Relaxed surfaces of Si4S2O7 (C2/c)

Miller indices refer to the conventional cell with roughly a = 9.0 Å, b = 5.0 Å, c = 19.3 Å, beta = 95.3°. A slab's termination, or an adsorbate's site, needn't be the most stable one. Unless it was free, the lattice is the bulk crystal's, which may come from another functional.

A (001) slab (28 O, 8 S and 16 Si atoms), relaxed in r2SCAN with the first 28 atoms held:
52
Lattice="5.1246 0 0 -0.2358 8.7358 0 0 0 32.7529" pbc="T T F"
O 4.861 0.292 11.673
O 2.181 4.66 11.673
Si 4.642 0.053 13.247
Si 1.962 4.421 13.247
O 0.785 3.333 13.457
O 3.23 7.701 13.457
O 4.198 1.434 13.947
O 3.35 3.922 13.894
O 1.518 5.802 13.947
O 0.669 8.29 13.894
Si 4.573 2.963 14.294
Si 1.892 7.331 14.294
S 4.892 3.236 16.376
S 2.211 7.604 16.376
S 1.376 1.86 16.487
S 3.821 6.228 16.487
Si 1.695 2.133 18.569
Si 4.139 6.501 18.569
O 2.069 3.662 18.916
O 4.514 8.03 18.916
O 2.918 1.174 18.969
O 0.238 5.542 18.969
O 0.358 1.763 19.407
O 2.802 6.131 19.407
Si 4.306 0.675 19.616
Si 1.626 5.043 19.616
O 4.087 0.436 21.19
O 1.407 4.804 21.19
S 4.324 6.768 7.12
S 2.4 7.618 7.116
S 2.58 0.988 7.167
Si 4.441 5.902 9.103
O 0.292 0.642 9.206
Si 1.78 1.292 9.156
O 3.343 4.738 9.309
O 0.771 5.288 9.461
O 1.658 2.825 9.683
O 2.832 0.519 10.106
Si 1.966 4.373 10.072
O 4.078 7.097 10.112
Si 4.108 8.701 10.212
O 2.729 2.605 22.371
O 0.059 6.979 22.38
Si 0.599 5.408 22.515
Si 4.637 8.549 22.519
O 1.059 0.653 23.006
O 4.401 4.568 22.971
Si 2.495 1.323 23.406
Si 2.974 3.889 23.4
O 3.62 0.115 23.531
O 1.833 5.08 23.546
S 2.757 2.606 25.113

A (001) slab (14 O, 4 S and 8 Si atoms), relaxed in r2SCAN:
26
Lattice="5.0054 0 0 -2.5027 4.472 0 0 0 32.6424" pbc="T T F"
S 2.378 2.585 6.816
Si 2.716 2.532 8.872
O -0.774 2.07 9.212
O 2.459 3.99 9.539
O 1.746 1.469 9.634
Si 0.224 1.049 9.945
O -0.027 1.174 11.546
Si 0.268 1.055 13.103
O 1.788 0.56 13.362
O 0.02 2.49 13.808
O 1.79 4.448 13.802
Si 0.276 4.033 14.147
S -0.067 4.176 16.265
S 2.569 1.787 16.377
Si 2.226 1.93 18.495
O 0.713 1.516 18.84
O 2.483 3.473 18.835
O 3.217 0.932 19.28
Si 4.737 0.436 19.54
O 0.027 0.317 21.096
Si -0.224 0.443 22.698
O 3.259 0.022 23.008
O 0.044 1.973 23.104
O -1.729 3.893 23.43
Si -0.213 3.431 23.771
S 0.124 3.379 25.826

A (001) slab (14 O, 4 S and 8 Si atoms), relaxed in r2SCAN:
26
Lattice="5.0054 0 0 -2.5027 4.472 0 0 0 32.6424" pbc="T T F"
S 2.35 2.602 6.839
Si 2.725 2.496 8.883
O -0.763 2.005 9.182
O 1.758 1.429 9.644
O 2.492 3.938 9.595
Si 0.235 1.012 9.952
O -0.033 1.184 11.547
Si 0.258 1.052 13.104
O 1.777 0.554 13.366
O 0.008 2.484 13.816
O 1.779 4.441 13.797
Si 0.267 4.028 14.148
S -0.063 4.176 16.269
S 2.566 1.787 16.374
Si 2.236 1.935 18.494
O 0.724 1.522 18.846
O 2.494 3.48 18.827
O 3.228 0.937 19.276
Si 4.747 0.439 19.539
O 0.033 0.307 21.095
Si -0.235 0.479 22.69
O 3.247 0.063 22.999
O 0.011 2.025 23.048
O -1.739 3.958 23.461
Si -0.222 3.468 23.759
S 0.152 3.361 25.804

A (001) slab (42 O, 12 S and 24 Si atoms), relaxed in r2SCAN with the first 42 atoms held:
78
Lattice="5.1246 0 0 2.2087 13.1037 0 0 0 32.8634" pbc="T T F"
O 4.861 0.292 11.673
O 2.181 4.66 11.673
O 4.625 9.028 11.673
Si 4.642 0.053 13.247
Si 1.962 4.421 13.247
Si 4.406 8.789 13.247
O 0.785 3.333 13.457
O 3.23 7.701 13.457
O 5.674 12.069 13.457
O 4.198 1.434 13.947
O 3.35 3.922 13.894
O 1.518 5.802 13.947
O 5.794 8.29 13.894
O 3.963 10.17 13.947
O 3.114 12.658 13.894
Si 4.573 2.963 14.294
Si 1.892 7.331 14.294
Si 4.337 11.699 14.294
S 4.892 3.236 16.376
S 2.211 7.604 16.376
S 4.656 11.972 16.376
S 1.376 1.86 16.487
S 3.821 6.228 16.487
S 6.265 10.596 16.487
Si 1.695 2.133 18.569
Si 4.139 6.501 18.569
Si 6.584 10.869 18.569
O 2.069 3.662 18.916
O 4.514 8.03 18.916
O 6.958 12.398 18.916
O 2.918 1.174 18.969
O 5.363 5.542 18.969
O 2.682 9.91 18.969
O 0.358 1.763 19.407
O 2.802 6.131 19.407
O 5.246 10.499 19.407
Si 4.306 0.675 19.616
Si 1.626 5.043 19.616
Si 4.07 9.411 19.616
O 4.087 0.436 21.19
O 1.407 4.804 21.19
O 3.851 9.172 21.19
S 4.307 6.791 7.103
S 2.382 7.636 7.098
S 2.335 9.742 7.146
Si 2.089 1.516 9.045
Si 4.398 5.932 9.087
Si 6.671 10.069 9.135
O 5.191 9.405 9.208
O 3.282 4.78 9.278
O 1.005 0.353 9.385
O 5.844 5.316 9.476
O 3.553 1.037 9.562
O 6.54 11.615 9.619
O 1.614 2.852 9.858
Si 4.705 0.027 10.077
Si 1.93 4.423 10.089
O 4.03 7.136 10.083
O 2.608 9.331 10.102
Si 4.104 8.738 10.206
Si 4.608 0.726 22.658
O 0.98 0.133 22.761
O 4.682 2.328 22.781
Si 1.658 5.042 22.775
Si 4.007 9.438 22.786
O 1.974 6.612 23.005
O 4.381 10.953 23.244
O 5.159 8.428 23.301
O 2.868 4.149 23.387
O 2.583 9.112 23.478
O 5.43 4.684 23.586
O 3.521 0.059 23.656
Si 4.25 12.499 23.728
Si 4.314 3.532 23.776
Si 1.499 7.948 23.819
S 3.461 12.826 25.717
S 1.206 1.828 25.766
S 4.405 2.673 25.761
